Relaxed surfaces of MoWS4 (P-3m1)

Miller indices refer to the conventional cell with roughly a = 3.2 Å, c = 24.9 Å. A slab's termination, or an adsorbate's site, needn't be the most stable one. Unless it was free, the lattice is the bulk crystal's, which may come from another functional.

A (0001) slab (2 Mo, 8 S and 2 W atoms), relaxed in r2SCAN+rVV10:
12
Lattice="3.1715 0 0 -1.5858 2.7466 0 0 0 36.5467" pbc="T T F"
S 1.586 0.916 7.37
W 0 1.831 8.932
S 1.586 0.916 10.494
S 0 1.831 13.608
Mo 1.586 0.916 15.164
S 0 1.831 16.72
S 1.586 0.916 19.827
Mo 0 1.831 21.383
S 1.586 0.916 22.939
S 0 1.831 26.052
W 1.586 0.916 27.615
S 0 1.831 29.177
